Relaxed structures: amorphous Ta95Y5 oxide

A learned potential made each cell by melting and quenching, and DFT then relaxed it at 0 K.

A cell of the glass, with its volume free (O69Ta27Y), relaxed in r2SCAN+rVV10:
97
Lattice="11.235 0 0 0 11.235 0 0 0 11.235" pbc="T T T"
O 5.497 5.958 0.041
Ta 9.076 9.026 0.032
O 6.977 3.719 0.108
Ta 10.662 4.635 0.369
Ta 7.392 5.781 0.52
O 2.426 6.261 0.462
O 10.774 8.659 0.622
Ta 5.76 10.561 0.638
O 7.98 7.523 0.742
O 9.425 1.676 1.047
O 3.411 4.006 1.093
O 9.076 5.013 1.213
Ta 3.215 2.14 1.666
O 0.756 4.437 1.663
O 6.781 0.554 1.802
O 8.887 10.209 1.829
O 2.843 9.025 1.913
O 4.348 0.586 1.995
O 5.574 9.2 1.95
Ta 2.207 5.612 2.367
O 6.718 5.643 2.377
Y 0.661 9.066 2.382
Ta 8.793 0.677 2.493
O 1.634 1.842 2.546
O 3.959 6.554 2.567
O 1.206 6.983 2.945
Ta 4.177 8.354 2.945
O 4.503 2.743 3.128
Ta 5.75 1.204 3.44
O 10.071 8.414 3.396
O 10.317 0.753 3.585
O 7.567 1.615 3.767
O 2.718 4.606 3.904
O 1.376 10.736 3.865
Ta 6.835 5.697 4.197
Ta 0.754 1.482 4.358
O 8.291 4.56 4.435
O 5.761 7.648 4.45
O 5.582 10.901 4.465
O 11.046 3.118 4.609
O 3.242 8.857 4.561
O 5.412 4.739 4.947
O 2.454 2.228 4.987
Ta 3.823 3.55 5.033
O 10.469 6.113 4.996
O 8.01 6.978 5.113
Ta 9.816 7.934 5.092
O 5.16 1.992 5.39
Ta 2.073 9.959 5.503
Ta 9.905 4.392 5.612
O 8.361 9.355 5.555
O 0.254 8.877 5.658
Ta 6.76 8.481 5.887
O 0.731 0.554 6.112
O 3.365 11.182 6.112
O 8.91 2.774 6.177
Ta 5.205 0.3 6.45
O 3.213 4.314 6.704
O 7.156 0.587 6.843
O 5.575 9.67 6.759
O 0.093 4.234 6.968
O 2.219 8.845 7.088
O 8.964 5.249 7.216
O 9.994 7.635 7.246
O 7.031 7.461 7.497
Ta 8.158 1.927 7.591
Ta 0.499 8.427 7.733
Ta 1.705 4.234 7.85
O 1.675 2.379 8.037
O 1.157 6.404 8.049
O 11.1 10.17 8.051
Ta 0.63 0.7 8.152
O 4.789 0.969 8.227
O 6.843 3.186 8.152
O 9.992 1.427 8.252
Ta 8.547 6.71 8.327
O 2.31 11.105 8.712
O 3.526 6.536 9.49
O 9.133 8.109 9.595
O 1.144 8.47 9.59
O 7.985 1.629 9.663
O 1.967 4.561 9.73
Ta 3.707 0.485 9.757
O 4.641 3.665 9.758
O 7.964 5.761 9.865
Ta 1.629 6.715 9.918
Ta 6.325 2.722 9.985
O 0.406 0.969 10.064
Ta 9.823 1.341 10.39
O 10.333 3.299 10.385
O 9.491 10.759 10.5
O 11.101 6.112 10.583
Ta 3.934 5.14 10.727
O 4.235 10.193 10.657
O 5.506 1.164 10.759
O 7.108 9.85 10.944
O 2.888 1.558 11.099

A cell of the glass, with its volume free (O73Ta28Y2), relaxed in r2SCAN+rVV10:
103
Lattice="11.131 0 0 0 11.131 0 0 0 11.131" pbc="T T T"
Ta 4.304 0.264 0.095
O 5.972 1.741 0.05
O 9.94 3.212 0.161
O 8.146 9.055 0.197
O 4.848 9.569 0.32
Ta 6.361 8.326 0.518
O 2.396 7.459 0.639
O 3.139 1.862 0.665
O 2.539 4.661 0.679
O 6.988 6.469 0.891
O 7.227 3.862 1.1
O 0.115 5.51 1.218
O 2.875 10.509 1.227
Ta 8.557 10.534 1.374
O 10.336 10.976 1.639
Ta 2.869 3.284 1.804
Ta 10.367 3.96 1.829
O 5.012 7.446 1.839
Ta 1.092 10.458 1.789
O 5.008 0.73 2.001
Ta 6.316 2.294 2.017
O 4.821 3.573 1.985
O 6.687 9.709 1.955
O 7.628 0.883 2.297
Ta 3.219 8.122 2.262
O 0.919 3.229 2.43
O 1.373 8.905 2.749
Y 6.095 5.575 2.813
O 9.057 9.075 2.773
O 1.304 0.784 3.002
O 9.789 2.426 3.112
O 9.165 4.856 3.098
O 2.982 6.704 3.362
O 4.093 9.507 3.375
Ta 5.638 10.503 3.373
O 6.962 3.37 3.534
O 3.067 3.814 3.694
O 7.161 7.001 4.14
Ta 0.276 1.934 4.24
O 5.733 1.07 4.303
Ta 8.398 8.451 4.338
Ta 8.647 3.638 4.532
O 6.886 9.685 4.489
O 0.977 5.387 4.55
O 4.913 5.501 4.734
Ta 2.989 5.261 4.831
O 9.696 7.099 4.916
O 0.021 0.36 5.236
O 1.612 2.601 5.361
O 10.148 2.979 5.451
Ta 0.275 6.755 5.63
O 4.917 8.215 5.611
O 0.364 8.684 5.815
O 9.055 9.652 5.763
O 2.743 9.911 5.767
O 7.544 2.389 5.915
O 8.055 4.837 5.927
O 2.305 7.005 5.925
Ta 5.768 1.327 6.206
Y 6.257 6.482 6.219
O 4.068 1.951 6.38
Ta 1.027 10.322 6.41
O 3.057 4.52 6.64
Ta 3.502 8.344 6.671
O 5.72 10.746 6.803
Ta 2.336 2.605 7.183
O 11.121 6.012 7.283
O 7.16 8.44 7.284
O 1.783 0.768 7.507
O 4.398 6.622 7.538
Ta 7.695 3.538 7.558
O 6.123 4.626 7.65
Ta 9.044 9.533 7.596
O 0.674 3.116 7.948
O 10.62 10.531 7.943
O 6.395 1.966 7.976
O 1.634 9.369 8.107
O 9.351 4.351 8.205
O 9.519 7.85 8.207
O 4.203 9.143 8.272
Ta 6.015 9.512 8.402
Ta 4.061 5.026 8.548
O 8.919 1.979 8.585
O 7.798 10.638 8.555
O 3.439 3.207 8.69
Ta 10.115 6.154 8.948
Ta 10.502 2.916 9.333
O 2.618 5.821 9.426
Ta 1.232 10.797 9.362
O 5.702 11.095 9.638
Ta 7.236 1.287 9.686
O 7.341 3.379 9.678
O 2.988 0.137 9.842
O 0.273 1.334 9.803
O 0.135 4.755 9.812
O 6.208 8.147 9.783
O 8.432 5.948 9.893
O 5.253 5.201 10.098
O 0.101 7.205 10.096
Ta 7.019 4.987 10.703
O 8.413 0.554 10.935
Ta 1.4 6.084 10.944
O 0.783 10.005 10.964

A cell of the glass, with its volume free (O69Ta27Y), relaxed in r2SCAN+rVV10:
97
Lattice="10.7472 0 0 0 10.7472 0 0 0 10.7472" pbc="T T T"
O 3.351 3.038 0.084
O 3.269 8.971 0.227
O 9.801 7.232 0.435
Ta 1.547 2.334 0.487
O 5.14 6.334 0.565
Ta 0.476 5.914 0.691
O 8.834 2.532 0.836
O 7.942 10.644 0.883
Ta 4.063 4.784 0.995
Ta 8.945 8.767 1.011
O 2.207 5.171 1.099
O 1.888 0.659 1.165
Ta 1.693 9.383 1.236
O 1.344 7.528 1.317
O 7.595 5.266 1.398
Ta 7.602 1.547 1.832
O 10.399 9.549 1.942
O 0.819 2.947 2.054
O 10.144 5.312 2.135
O 5.778 1.788 2.276
O 7.9 8.242 2.422
O 4.498 4.279 2.601
O 4.235 10.274 2.605
Ta 8.516 4.952 3.092
O 1.865 9.389 3.185
O 8.146 0.564 3.347
O 2.821 1.913 3.339
O 8.205 3.064 3.401
O 0.063 1.018 3.586
Ta 4.502 1.219 3.586
O 3.118 7.077 3.62
O 5.662 8.207 3.84
Ta 4.001 8.857 3.929
Ta 1.152 2.67 3.955
O 1.402 4.566 3.968
O 7.326 6.093 3.95
O 9.591 8.56 4.24
Ta 0.148 9.91 4.152
Ta 7.7 8.025 4.441
O 9.678 5.37 4.643
Ta 1.97 6.181 4.775
Ta 8.833 1.484 4.902
O 5.195 2.497 4.914
O 4.46 10.628 4.982
O 7.273 9.619 5.238
O 10.311 2.796 5.336
O 1.077 7.648 5.494
O 1.526 10.204 5.477
O 9.699 0.018 5.584
O 2.062 2.561 5.684
O 3.811 8.364 5.909
O 7.442 1.798 6.07
O 8.55 7.13 6.133
O 5.338 5.1 6.22
O 3.067 5.694 6.192
Ta 6.093 3.42 6.29
O 7.826 4.306 6.39
Ta 9.394 5.315 6.521
O 6.229 7.562 6.492
O 0.673 5.109 6.67
Y 5.652 9.801 6.651
Ta 1.928 9.02 6.905
Ta 0.797 2.769 7.076
Ta 4.593 6.662 7.251
O 0.532 1.052 7.63
O 2.494 7.388 7.82
O 0.252 9.237 7.785
O 5.303 2.905 7.927
O 9.876 3.524 7.882
Ta 7.606 7.394 7.979
O 3.091 10.062 7.964
O 7.457 9.342 8.074
Ta 1.978 5.51 8.16
O 9.149 6.277 8.21
O 1.942 3.535 8.389
O 4.866 8.287 8.445
O 5.724 0.41 8.492
O 6.285 6.042 8.45
O 3.828 5.48 8.65
O 8.78 1.182 9.049
Ta 10.496 10.605 9.035
O 0.938 6.121 9.529
Ta 4.27 9.728 9.603
Ta 7.298 10.635 9.618
Ta 4.994 2.27 9.695
O 8.001 4.294 9.707
Ta 9.361 3.072 9.772
O 9.049 9.559 9.847
O 3.776 0.833 10
O 0.26 1.558 10.049
O 7.536 7.403 10.078
O 0.821 9.764 10.28
O 6.556 1.611 10.535
O 5.51 3.998 10.504
Ta 6.764 5.713 10.513
O 5.94 9.624 10.524
O 0.108 3.975 10.566

A cell of the glass, with its volume free (O73Ta28Y2), relaxed in r2SCAN+rVV10:
103
Lattice="11.2064 0 0 0 11.2064 0 0 0 11.2064" pbc="T T T"
O 2.716 6.681 0.009
O 7.902 9.535 0.053
O 2.01 10.847 0.077
O 4.986 2.103 0.246
O 2.408 4.214 0.215
Y 5.073 6.302 0.211
Ta 6.609 3.126 0.406
O 11.187 3.108 0.43
O 7.097 7.188 0.623
O 8.519 4.092 0.814
O 0.134 5.683 1.014
O 9.46 7.979 1.144
Ta 0.437 11.004 1.111
Ta 0.073 7.663 1.215
Ta 10.125 4.152 1.648
O 5.867 4.448 1.621
O 7.44 1.972 1.712
Ta 2.113 5.393 1.706
O 3.954 0.105 1.757
Ta 7.434 8.855 1.771
O 1.187 1.3 1.931
O 5.521 8.789 1.956
O 0.551 9.356 2.024
O 9.975 0.095 2.271
O 3.898 5.713 2.345
O 1.407 7.017 2.636
O 7.298 10.627 2.639
O 1.297 4.056 2.721
Ta 8.451 0.924 2.868
O 10.112 2.69 2.892
O 9.713 5.551 3.079
Ta 4.614 10.122 3.101
Ta 5.458 5.013 3.447
O 8.296 8.226 3.398
Ta 0.847 2.198 3.592
O 6.963 6.036 3.552
O 3.06 9.38 3.63
O 2.723 2.063 3.999
O 4.981 0.508 4.149
O 5.53 3.302 4.275
Ta 8.815 6.618 4.274
O 0.345 0.658 4.559
O 8.311 1.433 4.649
O 5.676 9.221 4.579
Y 1.804 7.954 4.713
O 4.532 5.726 4.927
Ta 4.305 2.026 5.023
O 0.619 3.345 5.157
O 10.46 7.353 5.184
O 8.176 5.521 5.698
O 2.169 5.882 5.783
O 0.72 9.402 5.965
O 3.452 8.063 6.236
Ta 6.506 9.214 6.184
O 7.403 10.847 6.206
O 3.268 3.323 6.274
O 8.144 8.121 6.252
Ta 0.359 0.059 6.424
Ta 1.5 4.255 6.466
Ta 8.324 1.237 6.627
O 10.185 1.479 6.6
Ta 4.077 6.421 6.646
O 2.006 0.884 6.743
O 4.568 1.212 6.703
O 5.866 7.347 6.651
Ta 10.363 8.222 6.94
O 9.875 10.104 7.037
O 7.156 2.61 7.094
O 11.083 4.903 7.172
Ta 7.463 6.327 7.296
O 5.793 5.18 7.519
O 9.431 6.686 7.681
O 5.511 9.712 7.724
Ta 3.216 1.814 8.019
O 0.58 7.625 8.007
O 1.763 3.264 8.2
O 3.098 6.12 8.316
O 8.154 4.732 8.386
O 0.324 0.072 8.462
O 8.501 0.616 8.517
Ta 6.396 3.624 8.616
O 4.66 2.916 8.651
Ta 10.095 5.069 8.801
O 3.666 0.233 9.046
O 7.29 7.342 8.976
O 2.664 8.843 9.076
Ta 9.887 10.76 9.134
O 9.531 8.878 9.204
Ta 4.442 9.47 9.247
O 10.508 3.329 9.289
Ta 1.896 7.141 9.485
O 0.791 5.378 9.624
O 7.265 2.51 9.932
O 4.977 7.86 9.928
O 2.43 1.973 10.117
Ta 1.161 3.448 10.175
O 6.03 4.648 10.305
O 9.512 6.23 10.282
Ta 8.394 7.749 10.413
O 0.564 8.076 10.71
O 4.967 10.443 10.799
O 10.387 11.184 10.903
Ta 3.716 0.647 11.145

A cell of the glass, with its volume free (O69Ta27Y), relaxed in r2SCAN+rVV10:
97
Lattice="11.152 0 0 0 11.152 0 0 0 11.152" pbc="T T T"
O 1.067 1.791 0.51
O 9.588 8.872 0.486
O 10.221 3.721 0.694
O 7.608 4.677 0.711
O 5.038 5.698 0.711
O 3.739 2.111 0.798
O 7.311 7.426 0.834
O 3.469 10.886 0.909
Ta 2.284 9.422 1.344
Ta 3.587 6.463 1.595
O 3.885 8.311 1.651
O 9.676 6.237 1.796
Ta 2.352 1.4 1.92
Ta 9.023 4.526 1.928
Ta 8.708 8.011 2.05
O 2.096 5.287 2.178
O 1.48 10.832 2.348
O 1.584 8.171 2.636
O 8.123 9.64 2.909
O 1.609 2.721 3.055
O 7.717 3.784 3.244
O 3.744 1.042 3.347
O 10.233 8.508 3.292
O 10.343 3.808 3.357
O 4.23 6.242 3.424
O 7.921 6.896 3.503
Ta 1.053 4.6 3.571
O 9.838 0.797 3.841
O 0.377 6.293 4.065
Ta 0.727 8.197 4.381
Ta 9.327 10.108 4.383
O 4.908 3.419 4.489
O 2.542 4.773 4.836
O 6.412 1.562 4.921
Ta 10.242 2.3 4.922
Ta 6.909 3.475 4.888
O 6.345 5.41 4.922
O 5.844 8.46 4.947
Ta 4.301 1.551 4.999
O 2.616 8.787 5.038
Ta 4.388 5.41 5.061
O 11.12 9.851 5.058
Ta 7.33 7.344 5.24
O 0.497 3.651 5.446
O 8.712 8.537 5.505
O 8.666 2.991 5.59
O 4.676 10.829 5.597
O 8.09 10.939 5.651
O 2.65 1.934 5.811
Ta 4.221 8.885 5.934
O 4.245 6.898 6.189
O 0.424 7.488 6.244
O 10.777 1.383 6.412
Ta 6.558 0.298 6.62
Ta 2.055 3.653 6.628
O 3.979 4.141 6.715
O 6.709 3.91 6.949
O 7.447 6.511 6.943
O 5.165 1.769 7.044
O 9.825 5.421 7.316
O 6.134 9.72 7.372
O 1.653 5.341 7.513
Ta 0.08 6.565 7.772
O 3.873 9.011 7.831
O 1.264 9.848 7.847
Y 0.849 0.755 8.081
O 7.482 0.917 8.097
Ta 8.074 5.059 8.122
O 1.81 2.789 8.236
Ta 5.16 3.557 8.21
O 8.684 3.354 8.735
O 10.239 7.899 8.778
O 1.692 7.329 8.882
O 3.928 4.865 9.026
Ta 2.279 9.116 9.187
Ta 5.556 9.129 9.194
O 9.886 10.879 9.189
Ta 8.838 1.54 9.33
O 6.382 4.637 9.285
O 2.742 0.217 9.422
O 10.78 2.059 9.422
O 4.851 2.312 9.561
O 0.312 5.059 9.593
O 8.289 6.145 9.643
O 5.796 7.311 9.6
O 7.563 9.189 9.551
Ta 2.283 5.459 9.656
Ta 9.358 9.179 9.813
O 5.601 10.858 10.097
O 3.915 8.971 10.226
Ta 4.129 0.826 10.525
Ta 0.414 3.28 10.633
O 2.179 3.973 10.835
Ta 6.675 6.042 10.828
O 8.191 1.497 10.937
O 1.299 9.338 10.869
O 2.571 6.626 11.108
